Relaxed structures from a DFT study of Pd on Al's site in Al2O3 (R-3c)

They can include metastable forms and reference structures, such as a clean host or a free molecule. Learned potentials proposed many of the starting structures, and made any amorphous part.

A periodic cell (Al75O114Pd, net moment 1 μB), relaxed in HSE06:
190
Lattice="4.7596 10.9917 -4.3321 7.1393 -9.6178 -4.3321 -11.8989 -1.374 -4.3321" pbc="T T T"
Al 0.002 0.004 -11.094
Al 0.005 -2.75 -10.599
Al -2.373 1.381 -10.601
Al 2.386 1.374 -10.595
O -3.102 -2.853 -9.751
O -0.715 -1.257 -9.778
O -3.314 0.006 -9.776
O 1.47 -0.003 -9.756
O -0.702 1.283 -9.795
O -3.108 2.857 -9.75
O -0.928 4.12 -9.751
O -3.112 -5.382 -9.748
O -0.922 -4.122 -9.75
O 1.652 -2.86 -9.749
O 4.033 -1.262 -9.746
O 6.218 0 -9.748
O 4.034 1.261 -9.747
O 1.656 2.851 -9.749
O -3.121 5.374 -9.745
Al -2.361 -1.343 -8.954
Al -4.767 -5.499 -8.903
Al 0.001 -5.494 -8.904
Al 2.387 -1.379 -8.905
Al 7.138 -1.375 -8.904
Al 4.76 2.748 -8.905
Al -4.759 2.755 -8.905
Al 0.001 2.753 -8.914
Al -2.403 6.86 -8.902
Al 0.038 0.02 -8.46
Al -4.76 -8.244 -8.426
Al -2.392 -4.139 -8.438
Al 2.384 -4.123 -8.425
Al -4.777 0.023 -8.441
Al 4.762 0.001 -8.423
Al 9.518 -0.001 -8.434
Al -2.381 4.125 -8.426
Al 2.378 4.109 -8.423
Al -4.761 8.247 -8.425
O -1.634 0.021 -7.746
O -3.83 -9.619 -7.595
O -6.414 -8.353 -7.592
O -1.651 -8.355 -7.581
O -4.033 -6.762 -7.582
O 0.725 -6.755 -7.58
O -6.221 -5.502 -7.589
O -1.461 -5.496 -7.581
O 3.304 -5.494 -7.58
O -4.036 -4.241 -7.584
O 0.737 -4.238 -7.58
O 5.49 -4.234 -7.579
O -1.592 -2.656 -7.631
O -6.417 -2.639 -7.579
O 3.112 -2.635 -7.583
O 7.869 -2.634 -7.578
O -3.883 -1.395 -7.621
O 0.928 -1.367 -7.587
O 5.683 -1.372 -7.579
O 10.442 -1.374 -7.588
O -6.413 -0.108 -7.582
O 3.114 -0.111 -7.58
O 7.868 -0.112 -7.586
O -4.035 1.49 -7.585
O 0.744 1.493 -7.59
O 5.49 1.487 -7.582
O 10.247 1.487 -7.595
O -6.219 2.75 -7.58
O 3.307 2.746 -7.58
O -1.45 2.767 -7.586
O 8.061 2.751 -7.59
O -4.034 4.01 -7.584
O 0.731 4.006 -7.578
O 5.488 4.01 -7.58
O -6.411 5.607 -7.583
O -1.661 5.603 -7.571
O 3.107 5.599 -7.579
O -3.843 6.87 -7.581
O -6.409 8.132 -7.592
O -1.659 8.126 -7.573
O -4.028 9.73 -7.581
O 0.911 6.843 -7.536
Al -2.373 1.399 -6.757
Al 7.142 1.377 -6.751
Al -7.143 -6.87 -6.742
Al -2.383 -6.873 -6.736
Al 2.377 -6.865 -6.736
Al -4.784 -2.781 -6.707
Al 0.041 -2.754 -6.728
Al 4.763 -2.748 -6.738
Al 9.522 -2.745 -6.746
Al -7.14 1.377 -6.735
Al 2.386 1.375 -6.737
Al -4.76 5.494 -6.739
Al -0.009 5.481 -6.725
Al 4.757 5.493 -6.736
Al -2.381 9.616 -6.736
Al 2.38 -9.614 -6.255
Al -4.765 -5.503 -6.252
Al -0.004 -5.496 -6.256
Al 4.76 -5.495 -6.258
Al -7.141 -1.374 -6.256
Pd -2.372 -1.372 -6.291
Al 2.389 -1.368 -6.256
Al 7.14 -1.372 -6.257
Al -9.52 2.75 -6.256
Al -4.761 2.748 -6.254
Al 0.007 2.746 -6.264
Al 4.761 2.75 -6.258
Al -2.379 6.868 -6.254
Al 7.135 6.868 -6.258
Al 2.367 6.864 -6.249
O 4.032 -9.73 -5.422
O 1.649 -8.131 -5.412
O 6.411 -8.133 -5.421
O -0.921 -6.871 -5.414
O 3.836 -6.866 -5.417
O -3.113 -5.637 -5.409
O 1.649 -5.608 -5.414
O 6.411 -5.609 -5.418
O -5.549 -4.047 -5.418
O -0.732 -4.005 -5.417
O 4.035 -4.01 -5.416
O -3.426 -2.924 -5.356
O 1.48 -2.756 -5.417
O -8.069 -2.746 -5.412
O 6.219 -2.746 -5.415
O -10.247 -1.484 -5.414
O -5.493 -1.493 -5.415
O -0.616 -1.484 -5.38
O 4.035 -1.485 -5.414
O -7.869 0.114 -5.415
O 1.666 0.119 -5.412
O 6.41 0.116 -5.416
O -3.155 0.211 -5.384
O -10.441 1.375 -5.417
O -5.692 1.379 -5.41
O -0.921 1.37 -5.429
O 3.844 1.376 -5.413
O -7.872 2.64 -5.413
O 1.655 2.636 -5.414
O 6.409 2.643 -5.418
O -3.106 2.66 -5.42
O -5.489 4.235 -5.415
O -0.724 4.23 -5.411
O 4.03 4.233 -5.413
O -3.304 5.499 -5.413
O 1.458 5.489 -5.399
O 6.213 5.496 -5.415
O -0.734 6.754 -5.403
O 4.027 6.756 -5.417
O 1.649 8.357 -5.415
O 6.41 8.353 -5.416
O 3.835 9.615 -5.422
Al 4.758 -8.242 -4.58
Al -2.383 -4.158 -4.556
Al 2.387 -4.127 -4.572
Al -9.519 0.001 -4.575
Al -4.787 -0.006 -4.558
Al 0.021 0.027 -4.557
Al 4.762 -0.002 -4.57
Al -2.377 4.13 -4.573
Al 2.381 4.12 -4.569
Al 4.759 8.243 -4.579
Al 2.377 -6.87 -4.093
Al -4.77 -2.783 -4.067
Al 0.005 -2.752 -4.072
Al 4.759 -2.749 -4.09
Al -7.144 1.38 -4.09
Al -2.386 1.388 -4.084
Al 2.391 1.377 -4.091
Al 0.004 5.496 -4.085
Al 4.758 5.495 -4.09
O 3.106 -5.385 -3.251
O -1.659 -2.865 -3.255
O -4.035 -1.266 -3.256
O -1.455 0.002 -3.258
O 0.734 1.266 -3.25
O 0.922 -4.125 -3.247
O 3.11 -2.863 -3.247
O 0.738 -1.261 -3.234
O -6.222 0.001 -3.247
O 3.305 0.001 -3.247
O -4.039 1.269 -3.235
O -1.648 2.862 -3.249
O 3.11 2.862 -3.247
O 0.924 4.121 -3.244
O 3.109 5.384 -3.246
Al -2.383 -1.375 -2.419
Al 2.385 -1.375 -2.403
Al 0.002 2.749 -2.405
Al 0.002 -0.004 -1.922

A periodic cell (Al75O114Pd, charge +1), relaxed in HSE06:
190
Lattice="4.7596 10.9917 -4.3321 7.1393 -9.6178 -4.3321 -11.8989 -1.374 -4.3321" pbc="T T T"
Al 0.003 0 -11.09
Al 0.009 -2.757 -10.601
Al -2.377 1.386 -10.601
Al 2.383 1.374 -10.591
O -3.116 -5.386 -9.751
O -3.113 -2.867 -9.76
O -0.721 -1.262 -9.76
O -3.306 0.007 -9.76
O 1.463 -0.006 -9.751
O -0.929 -4.117 -9.74
O 1.652 -2.861 -9.749
O 4.034 -1.263 -9.747
O 6.218 0 -9.749
O -0.73 1.254 -9.74
O 4.031 1.261 -9.747
O -3.108 2.861 -9.749
O 1.65 2.854 -9.746
O -0.923 4.118 -9.748
O -3.109 5.384 -9.749
Al -2.38 -1.374 -9.02
Al -4.773 -5.502 -8.908
Al 0.001 -5.497 -8.905
Al 2.392 -1.383 -8.908
Al 7.138 -1.376 -8.911
Al 0 2.75 -8.905
Al 4.76 2.747 -8.905
Al -4.758 2.763 -8.908
Al -2.389 6.868 -8.903
Al -4.759 -8.244 -8.424
Al -2.4 -4.164 -8.448
Al 2.386 -4.126 -8.429
Al -4.786 0.038 -8.448
Al 0.046 0.004 -8.448
Al 4.76 0.001 -8.424
Al 9.519 0 -8.432
Al -2.38 4.13 -8.429
Al 2.38 4.111 -8.422
Al -4.759 8.245 -8.425
O -3.838 -9.617 -7.581
O -6.41 -8.356 -7.581
O -1.654 -8.356 -7.58
O -4.032 -6.758 -7.581
O 0.725 -6.758 -7.58
O -6.217 -5.495 -7.582
O -1.46 -5.496 -7.58
O 3.304 -5.497 -7.582
O -4.032 -4.234 -7.583
O 0.737 -4.241 -7.583
O 5.488 -4.233 -7.583
O -1.605 -2.651 -7.623
O -6.422 -2.64 -7.583
O 3.107 -2.636 -7.582
O 7.866 -2.635 -7.587
O -3.873 -1.407 -7.623
O 0.923 -1.375 -7.583
O 5.682 -1.373 -7.581
O 10.441 -1.373 -7.584
O -6.41 -0.109 -7.58
O -1.662 -0.064 -7.623
O 3.108 -0.113 -7.581
O 7.869 -0.112 -7.584
O -4.03 1.487 -7.583
O 0.73 1.484 -7.58
O 5.488 1.485 -7.581
O 10.247 1.485 -7.584
O -6.216 2.748 -7.581
O 3.304 2.745 -7.58
O 8.063 2.749 -7.587
O -1.455 2.759 -7.583
O -4.03 4.009 -7.582
O 0.73 4.007 -7.58
O 5.488 4.008 -7.58
O -6.412 5.607 -7.581
O -1.651 5.61 -7.582
O 3.111 5.603 -7.581
O -3.838 6.87 -7.583
O 0.923 6.867 -7.579
O -6.41 8.13 -7.587
O -1.657 8.133 -7.579
O -4.033 9.73 -7.58
Al 9.517 -2.75 -6.758
Al 7.138 1.377 -6.758
Al -7.141 -6.868 -6.742
Al -2.381 -6.874 -6.736
Al 2.378 -6.867 -6.738
Al -4.81 -2.79 -6.726
Al 0.061 -2.77 -6.726
Al 4.759 -2.75 -6.742
Al -7.143 1.377 -6.736
Al -2.391 1.438 -6.726
Al 2.384 1.375 -6.736
Al -4.757 5.496 -6.742
Al -0.002 5.493 -6.738
Al 4.762 5.491 -6.735
Al -2.385 9.618 -6.735
Al -4.757 -5.512 -6.256
Al -0.001 -5.505 -6.256
Al 4.758 -5.496 -6.257
Al -7.147 -1.369 -6.256
Pd -2.38 -1.374 -6.343
Al 2.392 -1.364 -6.256
Al 7.127 -1.378 -6.269
Al -9.521 2.746 -6.259
Al -4.775 2.754 -6.256
Al 0.008 2.752 -6.256
Al 4.758 2.751 -6.259
Al -2.379 6.868 -6.257
Al 7.14 6.871 -6.257
Al 2.379 -9.615 -6.249
Al 2.378 6.868 -6.249
O 4.032 -9.73 -5.42
O 1.65 -8.131 -5.415
O 6.41 -8.133 -5.417
O -0.924 -6.872 -5.414
O 3.836 -6.869 -5.417
O -3.107 -5.616 -5.413
O 1.65 -5.607 -5.415
O 6.408 -5.61 -5.415
O -5.492 -4.02 -5.413
O -0.725 -4.002 -5.421
O 4.031 -4.01 -5.417
O -3.331 -2.814 -5.408
O -8.061 -2.747 -5.415
O 1.468 -2.746 -5.413
O 6.215 -2.748 -5.417
O -10.247 -1.485 -5.415
O -5.483 -1.494 -5.421
O -0.657 -1.478 -5.408
O 4.034 -1.485 -5.416
O -7.869 0.114 -5.414
O 1.658 0.117 -5.413
O 6.418 0.115 -5.408
O -3.151 0.17 -5.408
O -10.443 1.374 -5.414
O -5.69 1.377 -5.413
O -0.932 1.373 -5.421
O 3.842 1.376 -5.414
O -7.872 2.64 -5.414
O -3.115 2.644 -5.413
O 1.653 2.636 -5.414
O 6.413 2.643 -5.418
O -5.491 4.236 -5.416
O -0.728 4.232 -5.415
O 4.032 4.235 -5.415
O -3.303 5.496 -5.417
O 1.457 5.494 -5.415
O 6.216 5.5 -5.415
O -0.729 6.757 -5.417
O 4.03 6.759 -5.417
O 1.651 8.357 -5.42
O 6.412 8.356 -5.417
O 3.836 9.616 -5.42
Al 4.759 -8.242 -4.579
Al -2.361 -4.154 -4.553
Al 2.386 -4.128 -4.571
Al -9.52 0 -4.573
Al -4.797 0 -4.553
Al 0.018 0.032 -4.553
Al 4.758 -0.001 -4.573
Al -2.377 4.131 -4.571
Al 2.38 4.123 -4.573
Al 4.761 8.244 -4.579
Al 2.378 -6.869 -4.092
Al -4.774 -2.752 -4.065
Al 0.011 -2.759 -4.065
Al 4.753 -2.752 -4.097
Al -7.149 1.38 -4.089
Al -2.376 1.389 -4.065
Al 2.389 1.38 -4.09
Al 0 5.495 -4.092
Al 4.759 5.496 -4.092
O 3.109 -5.384 -3.25
O -1.652 -2.86 -3.26
O 3.107 -2.861 -3.25
O -4.031 -1.262 -3.26
O -1.457 0 -3.26
O 0.924 -4.127 -3.247
O 0.731 -1.26 -3.247
O -6.222 0 -3.249
O 3.304 0.002 -3.248
O -4.034 1.263 -3.247
O 0.731 1.266 -3.249
O -1.647 2.864 -3.247
O 3.11 2.863 -3.248
O 0.924 4.123 -3.248
O 3.109 5.385 -3.249
Al -2.38 -1.374 -2.412
Al 2.383 -1.374 -2.406
Al 0.003 2.752 -2.403
Al 0.002 -0.001 -1.917

A periodic cell (Al75O114Pd, charge -3), relaxed in HSE06:
190
Lattice="4.7596 10.9917 -4.3321 7.1393 -9.6178 -4.3321 -11.8989 -1.374 -4.3321" pbc="T T T"
Al 0.005 -0.005 -11.079
Al 0 -2.748 -10.649
Al -2.374 1.364 -10.588
Al 2.386 1.374 -10.587
O -3.111 -5.375 -9.754
O -0.923 -4.119 -9.775
O -3.113 -2.856 -9.761
O 1.65 -2.863 -9.775
O -0.725 -1.262 -9.775
O 4.028 -1.253 -9.757
O -3.308 -0.007 -9.757
O 1.464 0.002 -9.761
O -0.719 1.26 -9.753
O 6.209 0.001 -9.746
O 4.034 1.266 -9.745
O -3.086 2.834 -9.716
O 1.652 2.856 -9.747
O -0.903 4.116 -9.742
O -3.084 5.366 -9.736
Al -4.749 -5.484 -8.895
Al 0.002 -5.481 -8.914
Al -2.367 -1.383 -8.914
Al 2.366 -1.381 -8.914
Al 7.125 -1.371 -8.891
Al -4.754 2.734 -8.891
Al 0.006 2.732 -8.895
Al 4.768 2.751 -8.903
Al -2.38 6.868 -8.903
Al -4.744 -8.244 -8.421
Al -2.358 -4.113 -8.422
Al 2.362 -4.108 -8.422
Al -4.757 -0.006 -8.429
Al -0.003 -0.023 -8.422
Al 4.753 0 -8.429
Al 9.514 -0.005 -8.428
Al -2.387 4.109 -8.421
Al 2.369 4.132 -8.432
Al -4.76 8.251 -8.428
O -3.829 -9.61 -7.57
O -6.374 -8.375 -7.568
O -1.645 -8.358 -7.579
O -4.026 -6.758 -7.576
O 0.736 -6.771 -7.593
O -6.187 -5.492 -7.578
O -1.467 -5.541 -7.649
O 3.297 -5.487 -7.587
O -4.02 -4.233 -7.587
O 0.724 -4.249 -7.617
O 5.486 -4.23 -7.576
O -6.402 -2.642 -7.59
O -1.662 -2.625 -7.617
O 3.152 -2.622 -7.649
O 7.858 -2.633 -7.57
O -3.852 -1.374 -7.593
O 0.938 -1.37 -7.618
O 5.681 -1.368 -7.579
O 10.438 -1.375 -7.595
O -6.395 -0.103 -7.58
O -1.684 -0.081 -7.649
O 3.116 -0.099 -7.593
O 7.859 -0.102 -7.569
O -4.035 1.482 -7.579
O 0.724 1.476 -7.587
O 5.489 1.468 -7.58
O 10.241 1.488 -7.574
O -6.22 2.735 -7.569
O -1.459 2.744 -7.576
O 3.293 2.743 -7.59
O 8.066 2.749 -7.58
O -4.028 3.999 -7.57
O 0.718 3.983 -7.578
O 5.484 3.956 -7.575
O -6.407 5.605 -7.595
O -1.685 5.586 -7.568
O 3.086 5.591 -7.586
O 0.779 6.776 -7.568
O -3.831 6.875 -7.574
O -6.41 8.136 -7.595
O -1.652 8.127 -7.58
O -4.017 9.733 -7.569
Al 4.74 5.492 -6.758
Al -7.075 -6.887 -6.732
Al -2.371 -6.863 -6.74
Al 2.383 -6.87 -6.733
Al -4.761 -2.751 -6.733
Al 4.75 -2.744 -6.74
Al 9.521 -2.742 -6.747
Al -7.144 1.371 -6.741
Al -2.378 1.363 -6.74
Al 2.378 1.376 -6.733
Al 7.139 1.38 -6.741
Al -0.046 5.45 -6.732
Al -4.766 5.494 -6.747
Al -2.374 9.615 -6.741
Al 0 -2.748 -6.556
Al 2.376 -9.613 -6.262
Al 0.01 -5.504 -6.291
Al -7.133 -1.373 -6.262
Al -2.391 -1.379 -6.291
Al 2.382 -1.361 -6.291
Al 7.137 -1.369 -6.254
Al -4.763 2.743 -6.254
Al 4.758 2.742 -6.262
Al -9.513 2.758 -6.256
Al 7.182 6.792 -6.284
Al -2.391 6.87 -6.256
Al 2.292 6.872 -6.284
Al -4.738 -5.486 -6.246
Al 4.741 -5.482 -6.246
Al -0.002 2.724 -6.246
O -0.787 -4.099 -5.574
O 1.564 -2.754 -5.575
O -0.776 -1.391 -5.574
O 4.016 -9.717 -5.415
O 1.655 -8.139 -5.417
O 6.414 -8.102 -5.404
O -0.917 -6.887 -5.431
O 3.851 -6.88 -5.426
O -3.1 -5.611 -5.418
O 1.675 -5.63 -5.448
O 6.407 -5.588 -5.41
O -5.503 -4.017 -5.426
O 4.03 -4.001 -5.418
O -3.333 -2.757 -5.448
O -8.043 -2.741 -5.415
O 6.221 -2.745 -5.415
O -10.227 -1.459 -5.353
O -5.496 -1.486 -5.417
O 4.043 -1.473 -5.431
O -7.863 0.119 -5.414
O -3.125 0.116 -5.431
O 1.659 0.143 -5.448
O 6.406 0.113 -5.413
O -10.431 1.406 -5.384
O -5.68 1.369 -5.413
O -0.929 1.368 -5.418
O 3.842 1.38 -5.417
O -7.858 2.634 -5.425
O -3.112 2.638 -5.415
O 6.415 2.628 -5.414
O 1.653 2.652 -5.426
O -5.489 4.227 -5.429
O -0.744 4.22 -5.41
O 4.028 4.214 -5.415
O -3.309 5.489 -5.421
O 1.43 5.484 -5.404
O 6.231 5.465 -5.353
O 3.976 6.699 -5.382
O -0.762 6.751 -5.384
O 6.49 8.337 -5.382
O 1.618 8.36 -5.353
O 3.815 9.695 -5.382
Al 4.76 8.244 -4.72
Al 4.762 -8.244 -4.571
Al -2.268 -4.077 -4.603
Al 2.286 -4.048 -4.603
Al -0.017 -0.119 -4.603
Al -9.509 0.011 -4.559
Al -4.76 -0.009 -4.571
Al 4.753 0.005 -4.571
Al -2.395 4.125 -4.563
Al 2.379 4.124 -4.571
Al 2.392 -6.826 -4.072
Al -4.727 -2.78 -4.073
Al 4.757 -2.762 -4.1
Al -7.135 1.379 -4.097
Al -2.366 1.379 -4.1
Al 2.336 1.362 -4.073
Al -0.007 5.509 -4.089
Al 4.766 5.493 -4.096
O 3.135 -2.871 -3.254
O -1.46 0.029 -3.254
O -4.03 1.273 -3.258
O 3.262 -5.462 -3.236
O 1.171 -4.492 -3.239
O -2.094 -2.89 -3.239
Pd 0.002 -2.748 -3.209
O -4.075 -1.231 -3.243
O 0.924 -0.862 -3.239
O -6.232 0.009 -3.248
O 3.352 0.023 -3.243
O 0.72 1.434 -3.236
O -1.669 2.883 -3.246
O 3.105 2.863 -3.248
O 0.921 4.163 -3.236
O 3.111 5.376 -3.242
Al -2.373 -1.355 -2.426
Al 2.393 -1.39 -2.426
Al -0.016 2.812 -2.4
Al 0.047 0.076 -1.952

A periodic cell (Al75O114Pd, charge -2, net moment 1 μB), relaxed in HSE06:
190
Lattice="4.7596 10.9917 -4.3321 7.1393 -9.6178 -4.3321 -11.8989 -1.374 -4.3321" pbc="T T T"
Al 0.004 -0.001 -11.076
Al -0.001 -2.75 -10.612
Al -2.375 1.365 -10.589
Al 2.384 1.377 -10.586
O -3.108 -5.381 -9.753
O -0.925 -4.123 -9.767
O -3.109 -2.858 -9.756
O 1.65 -2.863 -9.772
O -0.727 -1.261 -9.77
O 4.029 -1.251 -9.764
O -3.307 -0.005 -9.757
O 1.462 0.003 -9.764
O -0.72 1.261 -9.756
O 6.206 0.004 -9.742
O 4.031 1.269 -9.743
O -3.09 2.84 -9.725
O 1.652 2.857 -9.745
O -0.911 4.117 -9.745
O -3.092 5.372 -9.738
Al -4.751 -5.49 -8.9
Al 0.001 -5.486 -8.909
Al -2.371 -1.378 -8.912
Al 2.373 -1.378 -8.922
Al 7.116 -1.374 -8.886
Al -4.75 2.73 -8.888
Al 0.005 2.738 -8.899
Al 4.765 2.753 -8.9
Al -2.382 6.867 -8.903
Al -4.748 -8.245 -8.425
Al -2.364 -4.114 -8.418
Al 2.368 -4.108 -8.418
Al -4.757 -0.005 -8.426
Al -0.002 -0.015 -8.423
Al 4.756 0.004 -8.428
Al 9.509 -0.014 -8.426
Al -2.386 4.111 -8.423
Al 2.376 4.134 -8.425
Al -4.764 8.254 -8.429
O 3.169 -2.619 -7.665
O -3.832 -9.61 -7.573
O -6.382 -8.376 -7.575
O -1.65 -8.354 -7.579
O -4.028 -6.759 -7.58
O 0.732 -6.766 -7.586
O -6.194 -5.494 -7.58
O -1.467 -5.528 -7.625
O 3.299 -5.488 -7.584
O -4.023 -4.233 -7.585
O 0.715 -4.248 -7.616
O 5.492 -4.237 -7.58
O -6.406 -2.638 -7.587
O -1.654 -2.625 -7.609
O 7.858 -2.639 -7.567
O -3.848 -1.374 -7.59
O 0.944 -1.369 -7.628
O 5.683 -1.368 -7.58
O 10.442 -1.379 -7.589
O -6.4 -0.105 -7.578
O -1.683 -0.08 -7.645
O 3.117 -0.096 -7.591
O 7.86 -0.105 -7.564
O -4.035 1.482 -7.577
O 0.726 1.478 -7.583
O 5.489 1.474 -7.577
O 10.248 1.477 -7.587
O -6.22 2.737 -7.566
O -1.457 2.746 -7.579
O 3.298 2.749 -7.582
O 8.068 2.745 -7.581
O -4.027 3.999 -7.57
O 0.723 3.989 -7.577
O 5.49 3.97 -7.572
O -6.411 5.608 -7.592
O -1.682 5.592 -7.574
O 3.099 5.605 -7.581
O 0.802 6.788 -7.592
O -3.844 6.872 -7.587
O -6.414 8.131 -7.593
O -1.659 8.128 -7.582
O -4.022 9.734 -7.571
Al -7.091 -6.887 -6.739
Al -2.378 -6.864 -6.737
Al 2.381 -6.866 -6.733
Al 4.759 -2.75 -6.744
Al -4.761 -2.749 -6.735
Al 9.518 -2.747 -6.741
Al -7.142 1.373 -6.736
Al -2.377 1.369 -6.739
Al 2.379 1.377 -6.734
Al 7.14 1.377 -6.737
Al -4.762 5.491 -6.742
Al -0.038 5.462 -6.737
Al 4.755 5.48 -6.74
Al -2.38 9.617 -6.739
Al 0.016 -2.738 -6.623
Al 2.365 -9.61 -6.259
Al -4.75 -5.489 -6.252
Al 0.001 -5.5 -6.278
Al -7.134 -1.369 -6.26
Al -2.386 -1.37 -6.287
Al 2.402 -1.362 -6.3
Al 7.139 -1.37 -6.251
Al -4.762 2.745 -6.251
Al -0.001 2.733 -6.25
Al 4.762 2.742 -6.259
Al -9.515 2.753 -6.258
Al 7.174 6.808 -6.262
Al -2.39 6.87 -6.257
Al 2.312 6.885 -6.262
Al 4.754 -5.491 -6.25
O 1.612 -2.798 -5.64
O -0.745 -1.355 -5.59
O -0.801 -4.081 -5.528
O 4.019 -9.725 -5.415
O 1.653 -8.135 -5.412
O 6.414 -8.122 -5.409
O -0.921 -6.881 -5.423
O 3.848 -6.881 -5.425
O -3.112 -5.614 -5.415
O 1.663 -5.626 -5.43
O 6.413 -5.602 -5.413
O -5.505 -4.012 -5.428
O 4.047 -4.009 -5.417
O -8.054 -2.745 -5.415
O -3.331 -2.746 -5.438
O 6.225 -2.747 -5.414
O -10.229 -1.459 -5.356
O -5.499 -1.483 -5.414
O 4.051 -1.475 -5.432
O -7.864 0.119 -5.413
O -3.123 0.116 -5.426
O 1.668 0.125 -5.427
O 6.409 0.112 -5.41
O -10.434 1.39 -5.401
O -5.683 1.372 -5.41
O -0.927 1.379 -5.413
O 3.843 1.381 -5.412
O -7.864 2.636 -5.421
O -3.112 2.637 -5.414
O 1.655 2.647 -5.422
O 6.414 2.628 -5.411
O -5.49 4.23 -5.425
O -0.737 4.225 -5.413
O 4.031 4.227 -5.414
O -3.307 5.488 -5.426
O 1.44 5.491 -5.407
O 6.234 5.462 -5.351
O -0.755 6.752 -5.394
O 4.021 6.752 -5.435
O 6.426 8.347 -5.43
O 3.827 9.624 -5.428
O 1.607 8.357 -5.344
Al 4.762 -8.246 -4.571
Al -2.353 -4.093 -4.577
Al 2.33 -4.075 -4.595
Al 0.002 -0.061 -4.581
Al -9.51 0.012 -4.558
Al -4.764 -0.003 -4.569
Al 4.758 0.002 -4.571
Al -2.39 4.123 -4.567
Al 2.379 4.126 -4.572
Al 4.76 8.241 -4.62
Al 2.393 -6.842 -4.077
Al -4.749 -2.765 -4.078
Al 4.759 -2.758 -4.1
Al -7.139 1.381 -4.092
Al -2.37 1.371 -4.097
Al 2.361 1.371 -4.082
Al -0.004 5.503 -4.091
Al 4.772 5.491 -4.097
Pd -0.01 -2.773 -3.81
O 3.125 -2.859 -3.258
O -1.463 0.006 -3.252
O -4.033 1.271 -3.253
O 0.724 1.359 -3.252
O 3.113 5.386 -3.255
O 3.232 -5.443 -3.249
O 1.14 -4.406 -3.192
O -2.058 -2.872 -3.202
O -4.086 -1.233 -3.24
O 0.855 -1.005 -3.178
O -6.236 0.012 -3.244
O 3.335 0.019 -3.242
O -1.66 2.87 -3.247
O 3.108 2.865 -3.249
O 0.924 4.143 -3.244
Al -2.413 -1.35 -2.407
Al 2.408 -1.376 -2.406
Al -0.006 2.777 -2.409
Al 0.031 0.034 -1.924
